Relaxed structures: Na2CaNI

In Na2CaNI, every Na atom was replaced by K or Ag. Each began in the structure of Na2CaNI, and the atoms and the lattice relaxed within its symmetry.

Ag2CaNI (P4/mmm), held on the lattice of Na2CaNI, relaxed in PBE:
{"group": "P4/mmm", "cell": {"a": 4.963, "c": 4.736}, "sites": [["Ag", "2f", 0, 0.5, 0], ["Ca", "1d", 0.5, 0.5, 0.5], ["I", "1b", 0, 0, 0.5], ["N", "1c", 0.5, 0.5, 0]]}
